Relaxed surfaces of GaAlCu6 (P4/mmm)

Miller indices refer to the conventional cell with roughly a = 3.6 Å, c = 7.4 Å. A slab's termination, or an adsorbate's site, needn't be the most stable one. Unless it was free, the lattice is the bulk crystal's, which may come from another functional.

A (112) slab with H added as an adsorbate (4 Al, 24 Cu, 4 Ga and 1 H atoms), relaxed in RPBE with the first 16 atoms held:
33
Lattice="5.2856 0 0 0 9.1295 0 0 0 20.6224" pbc="T T F"
Ga 0 6.072 5.638
Al 0 1.496 5.787
Cu 2.643 1.5 5.828
Cu 1.306 3.767 5.847
Cu 3.98 3.767 5.847
Cu 2.643 6.078 5.827
Cu 1.313 8.353 5.851
Cu 3.972 8.353 5.851
Ga 2.643 4.543 7.946
Al 2.643 9.106 7.949
Cu 1.308 2.239 7.996
Cu 3.978 2.239 7.996
Cu 0 4.544 8.014
Cu 1.302 6.834 7.996
Cu 3.983 6.834 7.996
Cu 0 9.094 8.019
Cu 1.327 0.722 10.142
Cu 3.958 0.722 10.142
Ga 0 3.006 10.132
Cu 1.326 5.295 10.14
Cu 3.959 5.295 10.14
Cu 2.643 7.582 10.102
Cu 2.643 3.012 10.179
Al 0 7.565 10.159
Cu 1.334 3.782 12.348
Cu 3.951 3.782 12.348
Al 2.643 6.046 12.324
Cu 0 6.084 12.293
Cu 1.323 8.329 12.266
Cu 3.962 8.329 12.266
Ga 2.643 1.436 12.43
Cu 0 1.49 12.374
H 0 3.05 13.21

A (112) slab with H added as an adsorbate (4 Al, 24 Cu, 4 Ga and 1 H atoms), relaxed in RPBE with the first 16 atoms held:
33
Lattice="5.2856 0 0 0 9.1295 0 0 0 20.6224" pbc="T T F"
Ga 0 6.072 5.638
Al 0 1.496 5.787
Cu 2.643 1.5 5.828
Cu 1.306 3.767 5.847
Cu 3.98 3.767 5.847
Cu 2.643 6.078 5.827
Cu 1.313 8.353 5.851
Cu 3.972 8.353 5.851
Ga 2.643 4.543 7.946
Al 2.643 9.106 7.949
Cu 1.308 2.239 7.996
Cu 3.978 2.239 7.996
Cu 0 4.544 8.014
Cu 1.302 6.834 7.996
Cu 3.983 6.834 7.996
Cu 0 9.094 8.019
Cu 1.341 0.704 10.122
Cu 3.944 0.704 10.122
Cu 1.328 5.304 10.113
Cu 3.958 5.304 10.113
Cu 2.643 7.585 10.084
Ga 0 3.008 10.175
Cu 2.643 3.021 10.19
Al 0 7.544 10.201
Cu 0 1.434 12.271
Al 2.643 6.072 12.285
Cu 1.328 8.312 12.28
Cu 3.958 8.312 12.28
Cu 1.343 3.778 12.352
Cu 3.943 3.778 12.352
Cu 0 6.036 12.379
Ga 2.643 1.463 12.483
H 0 4.453 13.214

A (112) slab with H added as an adsorbate (4 Al, 24 Cu, 4 Ga and 1 H atoms), relaxed in RPBE with the first 16 atoms held:
33
Lattice="5.2856 0 0 0 9.1295 0 0 0 20.6224" pbc="T T F"
Ga 0 6.072 5.638
Al 0 1.496 5.787
Cu 2.643 1.5 5.828
Cu 1.306 3.767 5.847
Cu 3.98 3.767 5.847
Cu 2.643 6.078 5.827
Cu 1.313 8.353 5.851
Cu 3.972 8.353 5.851
Ga 2.643 4.543 7.946
Al 2.643 9.106 7.949
Cu 1.308 2.239 7.996
Cu 3.978 2.239 7.996
Cu 0 4.544 8.014
Cu 1.302 6.834 7.996
Cu 3.983 6.834 7.996
Cu 0 9.094 8.019
Cu 1.334 0.703 10.139
Cu 3.952 0.703 10.139
Cu 2.643 3.002 10.115
Cu 1.321 5.317 10.143
Cu 3.964 5.317 10.143
Al 0 7.572 10.127
Ga 0 2.996 10.163
Cu 2.643 7.59 10.16
Cu 0 1.499 12.292
Cu 1.331 3.78 12.278
Cu 3.954 3.78 12.278
Al 2.643 6.014 12.309
Cu 1.327 8.314 12.323
Cu 3.958 8.314 12.323
Cu 0 6.047 12.362
Ga 2.643 1.466 12.465
H 0 7.597 13.208

A (112) slab with CH3 added as an adsorbate (4 Al, 1 C, 24 Cu, 4 Ga and 3 H atoms), relaxed in RPBE with the first 16 atoms held:
36
Lattice="5.2856 0 0 0 9.1295 0 0 0 20.6224" pbc="T T F"
Ga 0 6.072 5.638
Al 0 1.496 5.787
Cu 2.643 1.5 5.828
Cu 1.306 3.767 5.847
Cu 3.98 3.767 5.847
Cu 2.643 6.078 5.827
Cu 1.313 8.353 5.851
Cu 3.972 8.353 5.851
Ga 2.643 4.543 7.946
Al 2.643 9.106 7.949
Cu 1.308 2.239 7.996
Cu 3.978 2.239 7.996
Cu 0 4.544 8.014
Cu 1.302 6.834 7.996
Cu 3.983 6.834 7.996
Cu 0 9.094 8.019
Cu 1.345 0.709 10.119
Cu 3.939 0.709 10.119
Cu 2.642 2.986 10.094
Ga 5.284 2.977 10.129
Al 5.284 7.573 10.132
Cu 1.354 5.307 10.177
Cu 3.928 5.306 10.174
Cu 2.642 7.562 10.154
Cu 1.319 3.715 12.213
Cu 3.962 3.716 12.214
Cu 5.281 6.038 12.21
Cu 1.314 8.312 12.232
Cu 3.966 8.312 12.233
Cu 5.283 1.44 12.293
Ga 2.641 1.433 12.512
Al 2.641 6.029 12.737
C 2.629 5.871 14.768
H 2.518 4.828 15.096
H 3.57 6.271 15.174
H 1.793 6.46 15.174

A (112) slab with CH3 added as an adsorbate (4 Al, 1 C, 24 Cu, 4 Ga and 3 H atoms), relaxed in RPBE with the first 16 atoms held:
36
Lattice="5.2856 0 0 0 9.1295 0 0 0 20.6224" pbc="T T F"
Ga 0 6.072 5.638
Al 0 1.496 5.787
Cu 2.643 1.5 5.828
Cu 1.306 3.767 5.847
Cu 3.98 3.767 5.847
Cu 2.643 6.078 5.827
Cu 1.313 8.353 5.851
Cu 3.972 8.353 5.851
Ga 2.643 4.543 7.946
Al 2.643 9.106 7.949
Cu 1.308 2.239 7.996
Cu 3.978 2.239 7.996
Cu 0 4.544 8.014
Cu 1.302 6.834 7.996
Cu 3.983 6.834 7.996
Cu 0 9.094 8.019
Cu 1.321 0.725 10.132
Cu 3.965 0.725 10.132
Ga 0 3.011 10.142
Cu 1.324 5.292 10.143
Cu 3.962 5.293 10.142
Al 0 7.565 10.14
Cu 2.643 7.584 10.092
Cu 2.643 3.022 10.199
Cu 1.318 8.328 12.248
Cu 3.967 8.328 12.248
Ga 2.643 1.411 12.338
Cu 0 6.099 12.269
Al 2.642 6.051 12.296
Cu 0.001 1.521 12.378
Cu 1.304 3.778 12.358
Cu 3.981 3.778 12.357
C 0 3.059 14.103
H 0 2.042 14.534
H 0.884 3.576 14.517
H 4.403 3.576 14.517

A (112) slab (4 Al, 24 Cu and 4 Ga atoms), relaxed in RPBE with the first 16 atoms held:
32
Lattice="5.2856 0 0 0 9.1295 0 0 0 20.6224" pbc="T T F"
Ga 0 6.072 5.638
Al 0 1.496 5.787
Cu 2.643 1.5 5.828
Cu 1.306 3.767 5.847
Cu 3.98 3.767 5.847
Cu 2.643 6.078 5.827
Cu 1.313 8.353 5.851
Cu 3.972 8.353 5.851
Ga 2.643 4.543 7.946
Al 2.643 9.106 7.949
Cu 1.308 2.239 7.996
Cu 3.978 2.239 7.996
Cu 0 4.544 8.014
Cu 1.302 6.834 7.996
Cu 3.983 6.834 7.996
Cu 0 9.094 8.019
Cu 1.34 0.708 10.13
Cu 3.945 0.709 10.13
Cu 2.643 3.002 10.112
Cu 1.333 5.304 10.132
Cu 3.952 5.304 10.132
Cu 2.643 7.581 10.106
Ga 0 3 10.184
Al 0 7.567 10.173
Cu 0 1.466 12.307
Cu 1.335 3.773 12.286
Cu 3.95 3.773 12.286
Cu 0 6.043 12.307
Al 2.642 6.043 12.337
Cu 1.326 8.316 12.278
Cu 3.959 8.316 12.278
Ga 2.642 1.467 12.478
